Relaxed structures from a DFT study of interstitial H in amorphous In-Ga-Zn oxide (In:Ga:Zn = 2:3:1)

They can include metastable forms and reference structures, such as a clean host or a free molecule. Learned potentials proposed many of the starting structures, and made any amorphous part.

A periodic cell (Ga36HIn24O102Zn12, charge +1), relaxed in HSE06:
175
Lattice="12.9451 0 0 0 12.9451 0 0 0 12.9451" pbc="T T T"
O 11.812 5.169 0.076
In 0.059 3.343 0.233
In 2.85 5.701 0.233
O 10.335 9.247 0.256
O 0.41 1.255 0.353
O 5.685 0.106 0.506
Ga 12.724 6.79 0.458
O 0.692 11.518 0.527
In 7.759 0.242 0.646
O 7.073 3.452 0.652
O 9.314 1.74 0.965
Zn 5.269 3.35 0.999
O 6.431 6.465 0.977
O 1.708 4.115 1.098
O 1.42 6.886 1.391
O 0.006 9.213 1.397
In 2.008 0.71 1.516
O 6.889 9.322 1.456
O 3.928 2.167 1.689
O 4.186 4.854 1.663
In 8.059 7.618 1.736
In 11.139 1.094 1.78
O 3.142 9.416 1.843
O 8.904 5.257 1.899
O 11.604 7.046 1.921
Ga 11.017 8.887 1.935
O 11.834 3.047 2.02
O 8.453 11.79 2.011
Ga 8.094 2.766 2.062
Ga 12.876 11.177 2.216
In 10.916 5.057 2.3
Ga 1.487 8.666 2.432
In 5.192 0.583 2.537
O 7.101 1.298 2.467
Ga 2.871 3.58 2.455
O 11.154 10.669 2.53
Ga 7.152 10.653 2.672
O 12.777 0.035 2.759
Zn 5.524 5.919 2.755
O 3.18 12.562 2.826
O 9.516 8.422 2.932
Ga 3.751 10.758 2.998
O 5.495 11.391 3.049
O 1.828 2.105 3.231
Zn 0.939 5.925 3.229
O 1.153 10.386 3.332
O 6.463 4.237 3.525
Zn 0.085 3.008 3.644
O 8.98 3.342 3.597
Ga 8.221 5.119 3.728
O 7.309 6.769 3.69
In 9.752 11.677 3.695
O 10.421 0.737 3.75
O 2.345 4.731 3.845
O 12.354 4.856 3.847
O 1.167 7.701 3.956
O 8.187 10.441 4.214
O 4.887 1.645 4.443
O 4.648 6.587 4.398
O 9.83 5.926 4.522
Ga 12.367 0.143 4.625
Ga 9.706 7.797 4.631
O 3.342 10.24 4.748
In 2.789 0.906 4.767
Ga 5.648 3.328 4.858
In 9.296 1.921 5.11
Ga 3.398 5.505 5.123
O 11.276 8.664 5.142
Ga 1.572 10.756 5.073
O 12.587 1.88 5.181
O 11.273 11.739 5.243
O 1.156 12.52 5.283
Ga 0.086 8.074 5.379
O 7.913 0.415 5.454
O 5.943 9.22 5.473
In 6.234 7.181 5.594
In 11.349 5.054 5.786
O 4.334 4.108 5.878
Ga 7.569 10.021 5.861
O 8.446 8.119 5.997
Ga 4.706 10.62 5.963
O 4.017 12.555 5.975
In 5.907 0.719 6.192
O 6.785 2.812 6.236
O 10.148 3.393 6.283
O 12.809 6.546 6.294
O 0.698 9.646 6.267
O 6.357 11.491 6.412
O 2.343 1.963 6.622
O 2.571 6.28 6.576
In 11.448 10.282 6.623
Ga 0.529 2.332 6.735
O 7.395 5.59 6.689
O 0.053 4.086 6.875
O 8.933 10.779 6.995
Ga 8.412 12.59 7.073
O 9.838 0.791 7.296
Ga 1.079 5.519 7.388
Ga 8.63 6.795 7.372
O 10.272 6.01 7.519
Zn 3.151 0.337 7.644
Zn 3.659 3.331 7.608
Ga 6.793 4.07 7.606
O 5.521 7.376 7.715
O 4.289 10.264 7.757
O 4.805 1.475 7.887
Zn 3.734 6.908 7.943
O 12.875 1.488 8.228
In 9.954 2.76 8.203
O 10.973 9.07 8.189
O 7.162 0.023 8.41
H 12.922 7.443 8.443
Zn 5.801 11.365 8.36
O 11.962 11.487 8.475
O 5.227 4.378 8.581
O 2.242 4.581 8.648
In 2.417 9.917 8.572
O 2.224 11.954 8.626
O 8.054 3.36 8.847
Zn 0.51 12.651 8.804
O 0.084 6.575 8.876
O 8.226 7.758 8.851
In 9.06 9.693 8.912
Zn 10.605 12.818 8.867
Ga 11.221 5.973 9.043
O 3.007 8.024 9.316
In 6.267 8.292 9.355
O 0.606 9.233 9.398
O 7.022 10.267 9.382
O 11.297 4.146 9.482
Ga 11.878 9.957 9.644
Ga 4.992 1.403 9.723
O 10.49 1.533 9.851
O 3.228 1.833 9.896
In 12.429 2.368 10.041
O 9.512 11.615 9.957
Ga 5.266 4.422 10.42
In 7.559 12.308 10.359
Ga 2.173 4.45 10.461
O 5.354 12.694 10.506
Ga 7.82 2.789 10.623
In 1.373 7.7 10.605
O 10.266 9.237 10.628
O 0.494 0.452 10.72
O 5.967 2.703 10.674
O 10.627 6.321 10.733
Ga 2.105 1.328 11.19
O 1.181 3.039 11.179
O 6.337 5.622 11.288
O 8.138 1.142 11.411
O 3.745 4.537 11.414
Ga 10.729 4.568 11.416
O 6.263 8.46 11.392
O 12.218 10.858 11.386
O 8.948 3.991 11.503
O 1.462 5.857 11.496
Zn 10.028 1.503 11.896
O 11.441 2.877 11.884
Ga 10.327 7.85 11.857
O 12.47 7.968 11.993
O 1.934 9.256 11.984
In 10.019 10.941 12.029
O 7.918 11.404 12.238
Ga 4.561 12.391 12.198
Ga 5.69 7.028 12.329
Ga 12.744 12.627 12.271
O 2.942 0.322 12.477
O 4.637 10.568 12.486
Ga 0.26 9.763 12.565
Zn 6.586 9.985 12.588
O 3.949 7.446 12.701
In 7.906 5.212 12.845
O 8.909 7.051 12.765
O 10.937 12.828 12.777
Ga 3.486 9.235 12.943

A periodic cell (Ga36HIn24O102Zn12, charge -1), relaxed in r2SCAN:
175
Lattice="12.9451 0 0 0 12.9451 0 0 0 12.9451" pbc="T T T"
Ga 3.486 9.209 0.022
In 12.92 3.475 0.205
In 2.835 5.7 0.238
O 10.3 9.196 0.317
O 0.204 1.295 0.394
O 11.901 5.31 0.417
O 5.701 0.126 0.473
In 7.79 0.218 0.633
O 7.14 3.449 0.596
O 0.736 11.599 0.606
Ga 12.732 6.919 0.683
O 9.371 1.752 0.906
O 6.436 6.452 0.869
O 1.756 4.029 1.037
Zn 5.399 3.536 1.214
O 0.076 9.249 1.436
O 6.856 9.312 1.384
O 1.471 6.902 1.517
In 1.802 0.572 1.557
In 8.059 7.597 1.592
O 4.154 4.95 1.713
In 11.223 1.094 1.76
O 4.098 2.276 1.804
O 8.874 5.386 1.859
O 3.173 9.402 1.88
Ga 8.148 2.731 1.981
Ga 10.923 8.925 2.037
O 8.489 11.734 1.986
O 11.832 3.066 2.067
O 11.615 7.195 2.176
Ga 12.919 11.093 2.304
Ga 2.857 3.531 2.444
In 10.899 5.108 2.353
In 5.199 0.59 2.497
O 7.165 1.272 2.472
Ga 1.534 8.656 2.546
Ga 7.165 10.606 2.642
O 11.162 10.668 2.614
Zn 5.455 6.029 2.745
O 3.184 12.555 2.827
O 12.825 12.913 2.834
O 9.338 8.467 2.92
Ga 3.781 10.752 3.037
O 5.528 11.401 3.002
O 1.815 2.036 3.207
Zn 0.909 5.895 3.293
O 6.369 4.198 3.429
O 1.213 10.353 3.45
O 8.961 3.39 3.501
Ga 8.126 5.125 3.644
O 10.39 0.767 3.672
Zn 0.083 3.013 3.678
O 7.179 6.76 3.67
In 9.706 11.726 3.735
O 2.271 4.636 3.86
O 12.316 4.859 3.931
O 1.108 7.657 4.052
O 8.14 10.457 4.245
O 4.51 6.591 4.396
O 4.889 1.543 4.477
O 9.724 5.882 4.484
Ga 9.506 7.733 4.586
Ga 12.426 0.061 4.709
In 2.793 0.8 4.781
Ga 5.59 3.279 4.795
O 3.426 10.207 4.765
In 9.228 1.937 4.993
Ga 3.301 5.459 5.139
O 11.035 8.604 5.135
O 12.619 1.823 5.186
Ga 12.806 8.004 5.35
Ga 1.629 10.61 5.287
O 11.184 11.783 5.302
O 7.992 0.334 5.442
O 1.184 12.425 5.378
O 5.89 9.211 5.536
In 6.103 7.143 5.618
O 4.321 4.083 5.856
In 11.244 5.027 5.855
Ga 7.553 9.96 5.891
O 8.3 8.082 5.985
O 6.803 2.764 6.122
O 0.314 9.604 6.138
Ga 4.697 10.573 6.126
O 4.04 12.462 6.109
In 5.952 0.666 6.195
O 10.065 3.345 6.22
O 12.568 6.581 6.443
O 6.433 11.465 6.491
O 2.38 1.918 6.629
O 2.42 6.222 6.565
In 11.277 10.201 6.623
Ga 0.555 2.31 6.74
O 7.332 5.537 6.662
O 0.09 4.065 6.789
H 2.414 10.169 6.834
O 9.017 10.676 7.056
Ga 8.496 12.529 7.079
O 9.946 0.681 7.336
Ga 8.482 6.78 7.413
Ga 6.768 3.99 7.539
Ga 0.944 5.538 7.519
O 10.154 6.079 7.545
Zn 3.623 3.33 7.606
Zn 3.147 0.347 7.734
O 5.36 7.274 7.652
O 4.858 1.451 7.886
Zn 3.575 6.812 7.951
In 9.956 2.643 8.149
O 4.604 10.169 8.054
O 12.923 1.389 8.211
O 11.027 8.798 8.294
O 7.282 0.091 8.42
O 5.219 4.296 8.539
O 11.943 11.367 8.477
Zn 5.861 11.571 8.469
Ga 11.381 6.917 8.647
In 2.51 9.94 8.622
O 8.011 3.21 8.736
O 2.28 4.542 8.652
O 7.955 7.857 8.777
Zn 0.542 12.55 8.815
O 2.338 12.021 8.893
Zn 10.658 12.751 8.943
O 0.202 6.473 8.983
O 11.277 3.964 9.14
In 8.994 9.632 9.051
In 5.912 8.565 9.169
O 3.1 8.008 9.381
O 0.678 9.341 9.537
O 7.047 10.381 9.492
Ga 4.981 1.42 9.725
Ga 11.92 9.93 9.72
O 10.516 1.43 9.939
O 3.207 1.823 9.857
In 12.43 2.369 9.995
O 9.557 11.558 10.013
Ga 5.254 4.424 10.38
In 7.625 12.336 10.395
Ga 7.78 2.744 10.533
Ga 2.158 4.44 10.47
O 10.717 6.439 10.451
In 1.305 7.603 10.504
O 5.36 12.709 10.501
O 0.468 0.428 10.737
O 5.943 2.698 10.681
Ga 10.596 4.623 10.737
O 10.326 9.227 10.673
Ga 2.092 1.313 11.165
O 1.171 3.008 11.18
O 8.886 4.051 11.248
O 6.354 5.61 11.218
O 6.139 8.506 11.267
O 8.147 1.165 11.433
O 3.753 4.542 11.39
O 1.46 5.82 11.539
O 12.231 10.851 11.481
O 11.384 3.189 11.749
Ga 10.454 7.775 11.847
Zn 10.069 1.631 11.903
O 1.941 9.173 12.007
O 12.45 7.951 12.089
In 10.013 10.911 12.121
Ga 5.681 7.03 12.211
Ga 4.529 12.419 12.202
O 7.904 11.382 12.265
Ga 12.7 12.62 12.287
O 2.911 0.379 12.524
Zn 6.524 9.975 12.505
O 4.588 10.595 12.49
O 8.948 7.028 12.621
Ga 0.32 9.745 12.595
In 7.949 5.199 12.736
O 3.97 7.433 12.73
O 10.889 12.817 12.779

A periodic cell (Ga36HIn24O102Zn12, charge -1), relaxed in HSE06:
175
Lattice="12.9451 0 0 0 12.9451 0 0 0 12.9451" pbc="T T T"
Ga 3.481 9.203 0.022
In 12.919 3.461 0.214
In 2.833 5.702 0.23
O 10.3 9.209 0.305
O 0.206 1.29 0.401
O 11.931 5.297 0.441
O 5.7 0.113 0.482
In 7.783 0.212 0.638
O 7.162 3.479 0.621
O 0.736 11.603 0.609
Ga 12.738 6.916 0.68
O 9.371 1.731 0.905
O 6.451 6.464 0.864
O 1.765 4.022 1.015
Zn 5.433 3.576 1.284
O 0.078 9.248 1.423
O 6.877 9.318 1.391
O 1.47 6.902 1.513
In 1.785 0.556 1.567
In 8.055 7.597 1.603
O 4.146 4.979 1.711
In 11.218 1.088 1.761
O 4.129 2.306 1.844
O 8.894 5.389 1.871
O 3.176 9.401 1.881
Ga 8.164 2.719 1.977
Ga 10.913 8.917 2.02
O 8.488 11.742 1.989
O 11.825 3.05 2.062
O 11.613 7.198 2.161
In 10.91 5.115 2.34
Ga 12.917 11.081 2.29
O 7.154 1.276 2.448
Ga 2.854 3.538 2.432
In 5.196 0.599 2.493
Ga 1.533 8.652 2.53
Ga 7.167 10.619 2.643
O 11.169 10.646 2.616
Zn 5.441 6.046 2.765
O 3.186 12.562 2.82
O 12.808 12.9 2.833
O 9.343 8.452 2.922
Ga 3.783 10.759 3.031
O 5.526 11.406 2.986
O 1.819 2.03 3.197
Zn 0.9 5.903 3.308
O 6.353 4.208 3.44
O 1.221 10.352 3.425
O 8.934 3.382 3.51
Ga 8.126 5.126 3.637
O 10.358 0.759 3.653
Zn 0.074 2.999 3.676
O 7.176 6.756 3.671
In 9.728 11.714 3.714
O 2.277 4.65 3.846
O 12.301 4.852 3.917
O 1.088 7.674 4.043
O 8.15 10.481 4.242
O 4.517 6.595 4.432
O 4.894 1.539 4.481
O 9.713 5.882 4.504
Ga 9.513 7.731 4.592
Ga 12.456 0.039 4.712
In 2.805 0.802 4.775
Ga 5.578 3.281 4.801
O 3.431 10.235 4.765
In 9.246 1.935 4.985
Ga 3.298 5.454 5.142
O 12.629 1.799 5.184
O 11.03 8.608 5.157
Ga 1.631 10.595 5.253
O 11.191 11.784 5.291
Ga 12.801 8.015 5.356
O 1.212 12.407 5.362
O 7.976 0.387 5.477
O 5.901 9.235 5.532
In 6.115 7.17 5.621
O 4.291 4.067 5.846
In 11.241 5.026 5.851
Ga 7.561 9.981 5.884
O 8.295 8.092 5.977
O 6.767 2.786 6.142
O 0.304 9.633 6.118
Ga 4.706 10.583 6.136
O 4.054 12.465 6.102
In 5.942 0.683 6.199
O 10.084 3.328 6.218
O 12.58 6.568 6.41
O 6.453 11.485 6.497
O 2.37 1.906 6.612
O 2.424 6.203 6.577
In 11.273 10.215 6.624
Ga 0.551 2.309 6.741
O 7.321 5.56 6.689
O 0.083 4.061 6.77
H 2.459 9.871 6.791
O 9.019 10.689 7.06
Ga 8.474 12.539 7.088
O 9.931 0.675 7.357
Ga 8.489 6.795 7.409
Ga 0.937 5.527 7.516
O 10.16 6.098 7.536
Zn 3.612 3.337 7.607
Ga 6.766 4.004 7.552
O 5.373 7.323 7.648
Zn 3.144 0.347 7.721
O 4.855 1.431 7.901
Zn 3.578 6.891 7.909
In 9.952 2.633 8.146
O 4.611 10.191 8.056
O 12.93 1.403 8.222
O 11.029 8.806 8.293
O 7.286 0.089 8.451
O 5.217 4.301 8.547
O 11.93 11.365 8.483
Zn 5.873 11.576 8.476
In 2.498 9.921 8.576
O 8.02 3.217 8.736
O 2.229 4.49 8.652
Ga 11.371 6.924 8.657
O 7.974 7.878 8.77
O 2.305 11.981 8.805
Zn 0.528 12.557 8.825
O 0.194 6.485 8.964
Zn 10.643 12.748 8.956
O 11.262 3.947 9.14
In 9.004 9.648 9.05
In 5.941 8.583 9.17
O 3.086 8.017 9.375
O 0.678 9.345 9.549
O 7.062 10.384 9.498
Ga 4.978 1.41 9.738
Ga 11.921 9.929 9.717
O 10.53 1.433 9.945
O 3.205 1.781 9.876
In 12.428 2.372 9.998
O 9.551 11.555 10.031
Ga 5.25 4.42 10.385
In 7.625 12.338 10.411
Ga 7.78 2.747 10.529
Ga 2.147 4.438 10.468
O 10.712 6.432 10.451
In 1.311 7.605 10.486
O 5.363 12.709 10.524
O 0.475 0.425 10.75
O 5.946 2.7 10.667
Ga 10.585 4.614 10.727
O 10.329 9.228 10.666
Ga 2.087 1.318 11.191
O 1.163 3.005 11.18
O 6.346 5.601 11.233
O 8.879 4.057 11.25
O 6.135 8.502 11.261
O 8.147 1.171 11.428
O 3.742 4.544 11.374
O 1.474 5.836 11.524
O 12.23 10.846 11.486
O 11.389 3.199 11.749
Ga 10.45 7.779 11.842
Zn 10.071 1.628 11.903
O 1.934 9.153 12.017
O 12.437 7.94 12.092
In 10.016 10.914 12.115
Ga 5.682 7.031 12.211
Ga 4.525 12.416 12.215
O 7.911 11.387 12.269
Ga 12.702 12.614 12.292
O 2.911 0.384 12.546
Zn 6.521 9.974 12.511
O 4.579 10.591 12.494
O 8.966 7.022 12.643
Ga 0.311 9.727 12.582
In 7.953 5.209 12.738
O 3.976 7.43 12.736
O 10.897 12.808 12.785

A periodic cell (Ga36HIn24O102Zn12, charge -1), relaxed in r2SCAN:
175
Lattice="12.9451 0 0 0 12.9451 0 0 0 12.9451" pbc="T T T"
Ga 3.49 9.158 0.069
In 12.92 3.462 0.166
In 2.836 5.676 0.212
O 0.18 1.293 0.327
O 10.264 9.179 0.28
O 5.611 0.034 0.365
O 11.894 5.292 0.355
O 0.718 11.588 0.537
In 7.701 0.211 0.554
O 7.159 3.463 0.573
Ga 12.725 6.898 0.624
O 9.351 1.721 0.873
O 6.472 6.438 0.886
O 1.754 4.02 1.016
Zn 5.457 3.588 1.307
O 0.028 9.252 1.396
O 6.887 9.277 1.428
In 1.774 0.597 1.54
O 1.45 6.895 1.488
In 8.11 7.586 1.608
In 11.201 1.095 1.697
O 4.148 4.99 1.714
O 4.138 2.335 1.864
O 8.894 5.401 1.86
O 3.146 9.358 1.933
Ga 8.15 2.706 1.952
O 11.819 3.066 2.026
Ga 10.938 8.927 1.982
O 8.406 11.763 1.971
O 11.618 7.183 2.121
Ga 12.863 11.128 2.209
In 10.915 5.11 2.308
In 5.144 0.555 2.396
O 7.094 1.278 2.371
Ga 2.861 3.563 2.44
Ga 1.48 8.647 2.504
O 11.11 10.707 2.514
Zn 5.46 6.072 2.743
Ga 7.119 10.61 2.653
O 3.14 12.548 2.831
O 12.805 12.943 2.759
O 9.395 8.476 2.94
O 5.473 11.378 3.039
Ga 3.728 10.744 3.054
O 1.8 2.066 3.177
Zn 0.909 5.916 3.274
O 6.372 4.211 3.386
O 1.132 10.374 3.366
O 8.945 3.373 3.482
Zn 0.073 3.033 3.632
Ga 8.146 5.132 3.636
O 10.418 0.759 3.665
O 7.192 6.763 3.666
In 9.67 11.725 3.69
O 2.28 4.675 3.858
O 12.318 4.877 3.894
O 1.126 7.68 4.04
O 8.12 10.461 4.234
O 4.916 1.524 4.444
O 4.522 6.643 4.399
O 9.739 5.912 4.495
Ga 12.329 0.134 4.624
Ga 9.589 7.774 4.612
In 2.801 0.856 4.745
Ga 5.602 3.259 4.737
O 3.299 10.264 4.832
In 9.238 1.94 4.996
O 12.552 1.877 5.143
Ga 3.328 5.492 5.13
Ga 1.509 10.736 5.132
O 11.146 8.641 5.156
O 11.21 11.738 5.227
O 1.115 12.516 5.303
O 7.987 0.331 5.403
Ga 12.92 8.039 5.41
O 5.852 9.255 5.508
In 6.137 7.188 5.598
O 4.349 4.099 5.797
In 11.271 5.044 5.828
Ga 7.515 10.004 5.881
O 8.329 8.114 5.981
O 6.817 2.78 6.084
Ga 4.646 10.649 6.096
O 3.959 12.544 6.123
In 5.934 0.69 6.205
O 10.047 3.383 6.2
O 0.519 9.643 6.223
O 12.623 6.599 6.449
O 6.359 11.491 6.481
O 2.354 1.993 6.554
O 7.327 5.572 6.648
O 2.466 6.25 6.587
In 11.358 10.234 6.619
Ga 0.525 2.325 6.69
O 0.086 4.086 6.743
O 9.006 10.698 7.011
Ga 8.51 12.553 7.045
O 9.972 0.701 7.26
Ga 8.528 6.773 7.378
Zn 3.656 3.377 7.535
Ga 6.771 4.003 7.501
Ga 0.984 5.514 7.513
O 10.202 6.086 7.508
O 5.365 7.399 7.641
Zn 3.012 0.434 7.724
Zn 3.511 7.202 7.838
O 4.817 1.541 7.856
O 4.314 10.351 7.941
O 12.934 1.328 8.132
In 9.959 2.654 8.121
O 11.062 8.806 8.258
O 7.277 0.103 8.351
O 12 11.377 8.425
O 5.233 4.346 8.498
Zn 5.773 11.541 8.478
Zn 0.771 12.475 8.515
O 2.218 4.401 8.613
Ga 11.423 6.917 8.625
O 8.01 3.22 8.703
O 8.047 7.792 8.803
Zn 10.726 12.759 8.866
O 0.247 6.461 8.975
In 9.008 9.635 8.973
In 2.496 10.261 9.045
O 11.322 3.936 9.107
In 6.036 8.438 9.263
O 3.106 8.173 9.413
O 7.013 10.326 9.369
O 0.653 9.34 9.583
Ga 5.011 1.379 9.683
Ga 11.903 9.954 9.698
O 3.163 1.327 9.803
O 10.514 1.413 9.882
In 12.457 2.296 9.939
O 9.57 11.551 9.916
H 3.058 12.34 10.137
Ga 5.254 4.444 10.335
In 7.651 12.335 10.32
Ga 2.129 4.453 10.426
O 10.736 6.42 10.41
O 5.494 12.685 10.428
Ga 7.765 2.749 10.498
In 1.327 7.603 10.49
O 5.917 2.702 10.626
O 10.299 9.222 10.629
O 0.492 0.378 10.663
Ga 10.626 4.596 10.699
O 3.104 11.538 10.683
O 1.203 2.979 11.127
Ga 2.057 1.287 11.247
O 8.9 4.042 11.208
O 6.346 5.619 11.203
O 3.735 4.51 11.321
O 6.221 8.493 11.328
O 8.145 1.169 11.387
O 1.455 5.812 11.52
O 12.198 10.836 11.452
O 11.404 3.15 11.697
Ga 10.444 7.766 11.798
Zn 10.062 1.614 11.854
O 12.432 7.945 12.049
O 1.938 9.095 12.062
In 10.005 10.899 12.081
Ga 4.389 12.252 12.072
O 7.919 11.371 12.2
Ga 12.688 12.611 12.211
Ga 5.707 7.02 12.251
O 2.932 0.509 12.649
O 8.966 7.006 12.607
Ga 0.313 9.739 12.551
Zn 6.556 9.984 12.574
In 7.972 5.191 12.71
O 3.984 7.394 12.725
O 4.65 10.509 12.701
O 10.879 12.812 12.718

A periodic cell (Ga36HIn24O102Zn12, charge -1), relaxed in HSE06:
175
Lattice="12.9451 0 0 0 12.9451 0 0 0 12.9451" pbc="T T T"
Ga 3.483 9.154 0.058
In 12.916 3.45 0.172
In 2.829 5.683 0.204
O 0.179 1.294 0.337
O 10.265 9.195 0.267
O 5.605 0.013 0.372
O 11.924 5.284 0.367
O 0.71 11.592 0.536
In 7.69 0.2 0.559
O 7.172 3.487 0.595
Ga 12.733 6.901 0.614
O 9.344 1.7 0.881
O 6.487 6.436 0.896
O 1.749 4.03 1.004
Zn 5.462 3.598 1.323
O 0.03 9.254 1.383
O 6.906 9.28 1.442
In 1.766 0.591 1.538
O 1.451 6.901 1.475
In 8.102 7.579 1.632
In 11.191 1.092 1.702
O 4.144 5.002 1.7
O 4.138 2.346 1.863
O 8.916 5.39 1.877
O 3.144 9.367 1.918
Ga 8.151 2.694 1.953
O 11.805 3.055 2.02
Ga 10.932 8.92 1.964
O 8.403 11.775 1.981
O 11.619 7.186 2.1
Ga 12.862 11.122 2.199
O 7.07 1.281 2.339
In 10.931 5.119 2.288
In 5.13 0.565 2.383
Ga 2.859 3.574 2.424
Ga 1.481 8.651 2.485
O 11.118 10.687 2.519
Ga 7.118 10.624 2.657
Zn 5.455 6.062 2.767
O 3.138 12.555 2.814
O 12.786 12.936 2.752
O 9.404 8.459 2.941
Ga 3.726 10.752 3.039
O 5.467 11.383 3.022
O 1.8 2.068 3.162
Zn 0.913 5.92 3.278
O 1.139 10.377 3.347
O 6.361 4.223 3.404
O 8.91 3.352 3.498
Zn 0.061 3.02 3.625
Ga 8.156 5.125 3.637
O 10.403 0.743 3.662
O 7.203 6.755 3.675
In 9.691 11.706 3.674
O 2.299 4.692 3.845
O 12.312 4.871 3.873
O 1.114 7.694 4.018
O 8.128 10.477 4.232
O 4.91 1.541 4.432
O 4.546 6.635 4.437
O 9.736 5.906 4.519
Ga 12.343 0.12 4.621
Ga 9.596 7.765 4.617
In 2.798 0.868 4.727
Ga 5.589 3.271 4.75
O 3.305 10.265 4.812
In 9.258 1.931 4.997
O 12.56 1.862 5.141
Ga 3.328 5.494 5.142
Ga 1.518 10.732 5.111
O 11.142 8.64 5.174
O 11.215 11.733 5.223
O 1.128 12.51 5.274
O 7.965 0.379 5.436
Ga 12.918 8.043 5.396
O 5.863 9.261 5.52
In 6.157 7.202 5.61
O 4.319 4.087 5.802
In 11.285 5.036 5.822
Ga 7.519 10.02 5.876
O 8.331 8.113 5.98
O 6.776 2.795 6.109
Ga 4.647 10.665 6.074
O 3.97 12.553 6.062
In 5.914 0.702 6.186
O 10.075 3.362 6.199
O 0.518 9.649 6.198
O 12.652 6.577 6.395
O 2.343 1.971 6.545
O 6.362 11.507 6.467
O 2.484 6.26 6.601
In 11.374 10.237 6.617
Ga 0.523 2.323 6.692
O 0.094 4.085 6.739
O 7.323 5.585 6.681
O 8.992 10.707 7.014
Ga 8.481 12.56 7.055
O 9.946 0.697 7.281
Ga 8.554 6.771 7.365
Zn 3.644 3.364 7.543
Ga 6.77 4.007 7.52
Ga 0.985 5.524 7.502
O 10.229 6.095 7.496
Zn 3.019 0.39 7.685
O 5.399 7.429 7.67
Zn 3.539 7.24 7.831
O 4.805 1.491 7.863
O 4.273 10.408 7.902
O 12.924 1.352 8.145
In 9.96 2.647 8.12
O 11.068 8.815 8.258
O 7.268 0.07 8.383
O 11.977 11.377 8.425
O 5.234 4.33 8.515
Zn 5.787 11.503 8.465
Zn 0.745 12.495 8.54
O 2.206 4.406 8.615
O 8.021 3.217 8.706
Ga 11.406 6.923 8.65
O 8.118 7.783 8.809
O 0.235 6.487 8.949
Zn 10.701 12.759 8.878
In 9.026 9.652 8.963
In 2.502 10.279 9.048
O 11.303 3.924 9.116
In 6.135 8.375 9.301
O 3.073 8.203 9.389
O 7.021 10.291 9.365
O 0.655 9.37 9.597
Ga 5.006 1.355 9.69
Ga 11.902 9.96 9.699
O 3.17 1.345 9.834
O 10.518 1.419 9.888
In 12.448 2.302 9.948
O 9.554 11.548 9.932
H 3.039 12.359 10.144
In 7.637 12.325 10.338
Ga 5.251 4.423 10.351
Ga 2.128 4.453 10.424
O 10.729 6.413 10.42
O 5.493 12.674 10.449
Ga 7.77 2.741 10.496
In 1.327 7.617 10.461
O 5.925 2.687 10.613
O 10.302 9.224 10.623
O 0.485 0.394 10.679
Ga 10.61 4.588 10.698
O 3.095 11.553 10.677
O 1.19 2.987 11.125
O 8.887 4.046 11.212
O 6.336 5.607 11.219
Ga 2.054 1.299 11.258
O 3.728 4.501 11.322
O 6.249 8.463 11.348
O 8.144 1.163 11.387
O 1.481 5.84 11.493
O 12.192 10.84 11.456
O 11.399 3.158 11.704
Ga 10.438 7.775 11.801
Zn 10.061 1.606 11.859
O 12.42 7.943 12.048
O 1.929 9.085 12.061
In 10.006 10.905 12.072
Ga 4.383 12.246 12.072
O 7.924 11.369 12.207
Ga 12.686 12.613 12.218
Ga 5.705 7.005 12.271
Ga 0.306 9.732 12.538
O 8.986 6.997 12.641
Zn 6.556 9.976 12.588
O 2.921 0.504 12.657
In 7.979 5.196 12.718
O 3.987 7.392 12.729
O 4.647 10.493 12.669
O 10.882 12.807 12.726
